Relaxed structures from a DFT study of the reaction Ru(C6H6)(chd)* → Ru(C6H6)* + chd* on Ru(0001) precovered with 10.1 H per nm²

They can include metastable forms and reference structures, such as a clean host or a free molecule. Learned potentials proposed many of the starting structures, and made any amorphous part.

A slab (H16Ru100), relaxed in rev-vdW-DF2 with the first 50 atoms held:
116
Lattice="13.5531 0 0 -6.7765 11.7373 0 0 0 27.5" pbc="T T F"
Ru 0 1.565 6
Ru 2.711 1.565 6
Ru 5.421 1.565 6
Ru 8.132 1.565 6
Ru 10.842 1.565 6
Ru -1.355 3.912 6
Ru 1.355 3.912 6
Ru 4.066 3.912 6
Ru 6.777 3.912 6
Ru 9.487 3.912 6
Ru -2.711 6.26 6
Ru 0 6.26 6
Ru 2.711 6.26 6
Ru 5.421 6.26 6
Ru 8.132 6.26 6
Ru -4.066 8.607 6
Ru -1.355 8.607 6
Ru 1.355 8.607 6
Ru 4.066 8.607 6
Ru 6.776 8.607 6
Ru -5.421 10.955 6
Ru -2.711 10.955 6
Ru 0 10.955 6
Ru 2.711 10.955 6
Ru 5.421 10.955 6
Ru 1.355 0.782 8.138
Ru 4.066 0.782 8.138
Ru 6.777 0.782 8.138
Ru 9.487 0.782 8.138
Ru 12.198 0.782 8.138
Ru 0 3.13 8.138
Ru 2.711 3.13 8.138
Ru 5.421 3.13 8.138
Ru 8.132 3.13 8.138
Ru 10.843 3.13 8.138
Ru -1.355 5.477 8.138
Ru 1.355 5.477 8.138
Ru 4.066 5.477 8.138
Ru 6.777 5.477 8.138
Ru 9.487 5.477 8.138
Ru -2.711 7.825 8.138
Ru 0 7.825 8.138
Ru 2.711 7.825 8.138
Ru 5.421 7.825 8.138
Ru 8.132 7.825 8.138
Ru -4.066 10.172 8.138
Ru -1.355 10.172 8.138
Ru 1.355 10.172 8.138
Ru 4.066 10.172 8.138
Ru 6.777 10.172 8.138
Ru -0.001 1.563 10.268
Ru 2.712 1.564 10.264
Ru 5.421 1.565 10.263
Ru 8.132 1.565 10.268
Ru 10.844 1.565 10.27
Ru -1.355 3.914 10.259
Ru 1.358 3.913 10.262
Ru 4.067 3.911 10.26
Ru 6.775 3.914 10.264
Ru 9.486 3.913 10.257
Ru -2.71 6.258 10.268
Ru -0.004 6.261 10.258
Ru 2.711 6.257 10.264
Ru 5.425 6.256 10.264
Ru 8.137 6.261 10.258
Ru -4.065 8.6 10.259
Ru -1.354 8.6 10.26
Ru 1.357 8.604 10.257
Ru 4.07 8.605 10.27
Ru 6.779 8.604 10.258
Ru -5.415 10.952 10.265
Ru -2.709 10.952 10.266
Ru -0.003 10.956 10.26
Ru 2.712 10.954 10.276
Ru 5.424 10.954 10.272
Ru -1.351 5.473 12.324
Ru 1.318 5.499 12.342
Ru 6.815 5.493 12.346
Ru 9.487 5.486 12.323
Ru 0.012 7.809 12.35
Ru 8.142 7.819 12.321
Ru -4.073 10.141 12.341
Ru 1.353 0.759 12.392
Ru 4.068 0.756 12.39
Ru 6.78 0.754 12.388
Ru 9.494 0.782 12.393
Ru 12.196 0.783 12.394
Ru 2.69 3.141 12.39
Ru 5.443 3.14 12.389
Ru -0.008 3.156 12.363
Ru 8.145 3.159 12.363
Ru 10.84 3.17 12.363
Ru 4.066 5.498 12.395
Ru -2.728 7.813 12.35
Ru 2.679 7.821 12.36
Ru 5.456 7.822 12.364
Ru -1.356 10.148 12.366
Ru 6.799 10.139 12.365
Ru 1.35 10.152 12.358
Ru 4.069 10.168 12.396
H 10.845 0.003 13.441
H -1.359 2.407 13.419
H 1.352 2.366 13.419
H 4.063 2.352 13.4
H 6.781 2.365 13.411
H 9.489 2.408 13.423
H 2.691 4.712 13.412
H 5.437 4.712 13.412
H 4.066 7.026 13.418
H -1.357 8.565 13.428
H 2.666 9.361 13.432
H 5.465 9.359 13.435
H -6.759 11.723 13.425
H -4.069 11.715 13.426
H -1.359 11.718 13.44
H 1.339 11.726 13.429
